Relaxed structures from a DFT study of BH3 adsorbed on Rh(111) precovered with 1.3 acac per nm²

They can include metastable forms and reference structures, such as a clean host or a free molecule. Learned potentials proposed many of the starting structures, and made any amorphous part.

A slab (BC10H17O4Rh100), relaxed in rev-vdW-DF2 with the first 50 atoms held:
132
Lattice="13.4753 0 0 -6.7377 11.67 0 0 0 25" pbc="T T F"
Rh 0 1.556 6
Rh 2.695 1.556 6
Rh 5.39 1.556 6
Rh 8.085 1.556 6
Rh 10.78 1.556 6
Rh -1.347 3.89 6
Rh 1.348 3.89 6
Rh 4.043 3.89 6
Rh 6.738 3.89 6
Rh 9.433 3.89 6
Rh -2.695 6.224 6
Rh 0 6.224 6
Rh 2.695 6.224 6
Rh 5.39 6.224 6
Rh 8.085 6.224 6
Rh -4.043 8.558 6
Rh -1.347 8.558 6
Rh 1.348 8.558 6
Rh 4.043 8.558 6
Rh 6.738 8.558 6
Rh -5.39 10.892 6
Rh -2.695 10.892 6
Rh 0 10.892 6
Rh 2.695 10.892 6
Rh 5.39 10.892 6
Rh 1.348 0.778 8.2
Rh 4.043 0.778 8.2
Rh 6.738 0.778 8.2
Rh 9.433 0.778 8.2
Rh 12.128 0.778 8.2
Rh 0 3.112 8.2
Rh 2.695 3.112 8.2
Rh 5.39 3.112 8.2
Rh 8.085 3.112 8.2
Rh 10.78 3.112 8.2
Rh -1.347 5.446 8.2
Rh 1.348 5.446 8.2
Rh 4.043 5.446 8.2
Rh 6.738 5.446 8.2
Rh 9.433 5.446 8.2
Rh -2.695 7.78 8.2
Rh 0 7.78 8.2
Rh 2.695 7.78 8.2
Rh 5.39 7.78 8.2
Rh 8.085 7.78 8.2
Rh -4.043 10.114 8.2
Rh -1.347 10.114 8.2
Rh 1.348 10.114 8.2
Rh 4.043 10.114 8.2
Rh 6.738 10.114 8.2
Rh 4.045 2.338 10.341
Rh -0.001 4.661 10.35
Rh -1.354 6.995 10.344
Rh -0.002 9.341 10.35
Rh 2.697 0.003 10.359
Rh 8.083 0.004 10.354
Rh 10.789 0.01 10.388
Rh 1.351 2.333 10.363
Rh 6.731 2.336 10.368
Rh 9.434 2.338 10.368
Rh 12.114 2.317 10.367
Rh 2.702 4.667 10.368
Rh 5.394 4.671 10.37
Rh 8.103 4.664 10.415
Rh 10.781 4.659 10.354
Rh 1.319 6.986 10.398
Rh 4.042 7.002 10.354
Rh 6.749 7.001 10.375
Rh 9.429 6.974 10.393
Rh -2.7 9.332 10.351
Rh 2.701 9.337 10.353
Rh 5.414 9.32 10.388
Rh 8.087 9.327 10.355
Rh -6.719 11.653 10.389
Rh -1.379 11.665 10.413
Rh 8.077 1.54 12.511
Rh -0.005 1.573 12.516
Rh -1.321 3.878 12.538
Rh 1.342 3.916 12.504
Rh 6.748 3.899 12.516
Rh 2.679 6.248 12.528
Rh 5.363 6.24 12.517
Rh -2.668 6.293 12.532
Rh -4.034 8.559 12.53
Rh -1.316 8.6 12.501
Rh 1.36 8.58 12.528
Rh 4.033 8.568 12.526
Rh 0.009 10.886 12.529
Rh 2.689 10.877 12.524
Rh 5.393 10.885 12.522
Rh 5.429 1.549 12.61
Rh 10.788 1.545 12.603
Rh 2.66 1.592 12.587
Rh 4.046 3.955 12.614
Rh -0.016 6.241 12.608
Rh 8.093 6.227 12.581
Rh -2.715 10.88 12.595
Rh -5.393 10.958 12.561
Rh 9.451 3.881 12.689
Rh 6.741 8.566 12.723
B 4.046 2.355 14.002
O -1.466 5.913 14.26
O -4.179 10.565 14.262
H 2.974 1.738 14.403
H 5.134 1.721 14.39
H 4.056 3.611 14.396
C -1.685 4.559 14.489
C -4.375 9.209 14.495
O 10.506 1.863 14.607
C 10.331 4.272 14.63
O 7.866 6.499 14.61
C 7.645 8.901 14.663
C 9.789 2.954 14.807
C 7.129 7.574 14.834
H 9.738 5.095 15.054
H 7.065 9.71 15.128
H 7.934 1.923 15.199
H 0.311 4.194 15.23
H 5.302 6.494 15.22
H -2.362 8.874 15.207
C -0.731 3.958 15.498
C -3.397 8.634 15.495
C 8.517 2.771 15.596
H -0.859 2.869 15.551
H 7.899 3.68 15.592
C 5.871 7.344 15.633
H -3.505 7.545 15.565
H 5.227 8.232 15.659
H -0.939 4.394 16.493
H -3.593 9.082 16.487
H 8.788 2.524 16.638
H 6.162 7.078 16.665

A slab (BC10H17O4Rh100), relaxed in rev-vdW-DF2 with the first 50 atoms held:
132
Lattice="13.4753 0 0 -6.7377 11.67 0 0 0 25" pbc="T T F"
Rh 0 1.556 6
Rh 2.695 1.556 6
Rh 5.39 1.556 6
Rh 8.085 1.556 6
Rh 10.78 1.556 6
Rh -1.347 3.89 6
Rh 1.348 3.89 6
Rh 4.043 3.89 6
Rh 6.738 3.89 6
Rh 9.433 3.89 6
Rh -2.695 6.224 6
Rh 0 6.224 6
Rh 2.695 6.224 6
Rh 5.39 6.224 6
Rh 8.085 6.224 6
Rh -4.043 8.558 6
Rh -1.347 8.558 6
Rh 1.348 8.558 6
Rh 4.043 8.558 6
Rh 6.738 8.558 6
Rh -5.39 10.892 6
Rh -2.695 10.892 6
Rh 0 10.892 6
Rh 2.695 10.892 6
Rh 5.39 10.892 6
Rh 1.348 0.778 8.2
Rh 4.043 0.778 8.2
Rh 6.738 0.778 8.2
Rh 9.433 0.778 8.2
Rh 12.128 0.778 8.2
Rh 0 3.112 8.2
Rh 2.695 3.112 8.2
Rh 5.39 3.112 8.2
Rh 8.085 3.112 8.2
Rh 10.78 3.112 8.2
Rh -1.347 5.446 8.2
Rh 1.348 5.446 8.2
Rh 4.043 5.446 8.2
Rh 6.738 5.446 8.2
Rh 9.433 5.446 8.2
Rh -2.695 7.78 8.2
Rh 0 7.78 8.2
Rh 2.695 7.78 8.2
Rh 5.39 7.78 8.2
Rh 8.085 7.78 8.2
Rh -4.043 10.114 8.2
Rh -1.347 10.114 8.2
Rh 1.348 10.114 8.2
Rh 4.043 10.114 8.2
Rh 6.738 10.114 8.2
Rh 1.342 2.333 10.346
Rh 4.044 2.338 10.346
Rh -1.351 6.997 10.346
Rh 2.699 9.336 10.343
Rh -4.043 11.665 10.346
Rh 10.786 0.003 10.401
Rh 6.744 2.337 10.351
Rh 9.437 2.337 10.37
Rh 12.11 2.319 10.365
Rh -0.004 4.665 10.352
Rh 2.693 4.68 10.35
Rh 5.401 4.679 10.355
Rh 8.109 4.667 10.419
Rh 10.782 4.66 10.356
Rh 1.322 6.997 10.412
Rh 4.04 7.014 10.371
Rh 6.749 7.005 10.382
Rh 9.43 6.974 10.392
Rh -2.698 9.329 10.353
Rh 0.008 9.336 10.365
Rh 5.405 9.321 10.405
Rh 8.086 9.324 10.356
Rh -6.726 11.649 10.384
Rh -1.373 11.655 10.394
Rh 1.354 11.667 10.368
Rh 0.013 1.582 12.512
Rh 2.705 1.613 12.509
Rh 5.383 1.581 12.521
Rh 8.045 1.563 12.514
Rh -1.319 3.877 12.54
Rh 1.368 3.891 12.512
Rh 4.049 3.899 12.524
Rh 6.716 3.882 12.524
Rh 2.687 6.193 12.523
Rh 5.366 6.202 12.521
Rh -2.672 6.291 12.532
Rh -4.027 8.568 12.526
Rh -1.335 8.604 12.505
Rh -0.035 10.918 12.52
Rh 5.427 10.905 12.519
Rh 10.795 1.56 12.603
Rh -0.02 6.224 12.611
Rh 8.098 6.225 12.579
Rh 4.072 8.541 12.607
Rh 1.31 8.55 12.609
Rh -2.718 10.923 12.604
Rh 2.686 10.939 12.599
Rh -5.385 10.974 12.558
Rh 9.45 3.882 12.693
Rh 6.761 8.563 12.731
B 2.681 9.357 13.997
O -1.465 5.919 14.262
O -4.171 10.59 14.253
H 1.591 8.726 14.387
H 3.751 8.718 14.391
H 2.691 10.6 14.4
C -1.68 4.564 14.49
C -4.346 9.229 14.487
O 10.534 1.868 14.61
C 10.337 4.272 14.633
O 7.938 6.497 14.617
C 7.681 8.894 14.671
C 9.805 2.951 14.813
C 7.202 7.559 14.877
H 9.741 5.093 15.056
H 7.094 9.694 15.142
H 7.958 1.905 15.203
H 0.316 4.209 15.236
H -2.321 8.927 15.181
H 5.366 6.506 15.295
C -0.725 3.967 15.5
C -3.35 8.671 15.479
C 8.536 2.755 15.603
H -0.844 2.877 15.551
H 7.91 3.658 15.601
H -3.436 7.58 15.552
C 5.99 7.302 15.733
H 5.383 8.203 15.878
H -0.94 4.398 16.496
H -3.543 9.118 16.473
H 8.809 2.506 16.644
H 6.343 6.944 16.716

A slab (BC10H17O4Rh100), relaxed in rev-vdW-DF2 with the first 50 atoms held:
132
Lattice="13.4753 0 0 -6.7377 11.67 0 0 0 25" pbc="T T F"
Rh 0 1.556 6
Rh 2.695 1.556 6
Rh 5.39 1.556 6
Rh 8.085 1.556 6
Rh 10.78 1.556 6
Rh -1.347 3.89 6
Rh 1.348 3.89 6
Rh 4.043 3.89 6
Rh 6.738 3.89 6
Rh 9.433 3.89 6
Rh -2.695 6.224 6
Rh 0 6.224 6
Rh 2.695 6.224 6
Rh 5.39 6.224 6
Rh 8.085 6.224 6
Rh -4.043 8.558 6
Rh -1.347 8.558 6
Rh 1.348 8.558 6
Rh 4.043 8.558 6
Rh 6.738 8.558 6
Rh -5.39 10.892 6
Rh -2.695 10.892 6
Rh 0 10.892 6
Rh 2.695 10.892 6
Rh 5.39 10.892 6
Rh 1.348 0.778 8.2
Rh 4.043 0.778 8.2
Rh 6.738 0.778 8.2
Rh 9.433 0.778 8.2
Rh 12.128 0.778 8.2
Rh 0 3.112 8.2
Rh 2.695 3.112 8.2
Rh 5.39 3.112 8.2
Rh 8.085 3.112 8.2
Rh 10.78 3.112 8.2
Rh -1.347 5.446 8.2
Rh 1.348 5.446 8.2
Rh 4.043 5.446 8.2
Rh 6.738 5.446 8.2
Rh 9.433 5.446 8.2
Rh -2.695 7.78 8.2
Rh 0 7.78 8.2
Rh 2.695 7.78 8.2
Rh 5.39 7.78 8.2
Rh 8.085 7.78 8.2
Rh -4.043 10.114 8.2
Rh -1.347 10.114 8.2
Rh 1.348 10.114 8.2
Rh 4.043 10.114 8.2
Rh 6.738 10.114 8.2
Rh 4.045 2.331 10.346
Rh -1.347 6.998 10.347
Rh 2.694 9.338 10.341
Rh 8.095 0.002 10.368
Rh 10.781 0.015 10.398
Rh 1.362 2.316 10.381
Rh 6.715 2.32 10.398
Rh 9.433 2.337 10.374
Rh 12.12 2.316 10.37
Rh -0.004 4.661 10.35
Rh 2.693 4.675 10.35
Rh 5.399 4.673 10.35
Rh 8.11 4.651 10.387
Rh 10.782 4.662 10.357
Rh -4.028 7.003 10.415
Rh 1.322 6.995 10.41
Rh 4.035 7.012 10.37
Rh 6.75 7.002 10.356
Rh -5.385 9.339 10.37
Rh -2.71 9.325 10.367
Rh 0.007 9.333 10.362
Rh 5.383 9.34 10.367
Rh -6.721 11.651 10.384
Rh -4.042 11.663 10.355
Rh -1.348 11.665 10.35
Rh 0.019 1.568 12.514
Rh 8.043 1.562 12.52
Rh -1.326 3.876 12.54
Rh 1.359 3.905 12.51
Rh 4.057 3.946 12.512
Rh 6.731 3.912 12.527
Rh 2.686 6.2 12.522
Rh 5.398 6.223 12.524
Rh 8.075 6.217 12.522
Rh -2.683 6.286 12.546
Rh 6.724 8.549 12.513
Rh -1.339 8.604 12.505
Rh -2.678 10.889 12.534
Rh -0.002 10.911 12.505
Rh 5.419 10.901 12.516
Rh 2.699 1.638 12.552
Rh 5.366 1.577 12.608
Rh 10.795 1.563 12.603
Rh -0.019 6.222 12.612
Rh 1.311 8.549 12.61
Rh 4.076 8.539 12.607
Rh -4.044 8.57 12.59
Rh 2.697 10.94 12.604
Rh 9.442 3.9 12.712
Rh -5.378 10.906 12.717
B 2.696 9.348 13.999
O 3.921 1.248 14.255
O -1.468 5.913 14.258
H 1.61 8.718 14.393
H 3.777 8.712 14.392
H 2.701 10.593 14.4
C -1.678 4.558 14.493
C -3.024 11.561 14.487
O 10.547 1.865 14.616
O -4.281 8.86 14.607
C 10.339 4.266 14.652
C -4.481 11.264 14.654
C 9.816 2.942 14.832
C -5.007 9.939 14.828
H 1.681 0.409 15.116
H 9.763 5.085 15.106
H 7.975 1.883 15.218
H 0.323 4.207 15.23
H 6.637 8.873 15.226
H -1.018 11.208 15.21
C -0.717 3.968 15.502
H -2.175 9.878 15.543
C -2.056 10.969 15.489
C 8.556 2.725 15.633
H -0.84 2.878 15.558
C 7.208 9.726 15.629
H 6.568 10.618 15.641
H 7.923 3.621 15.66
H -0.924 4.405 16.497
H -2.257 11.402 16.487
H 8.844 2.453 16.664
H 7.493 9.472 16.666
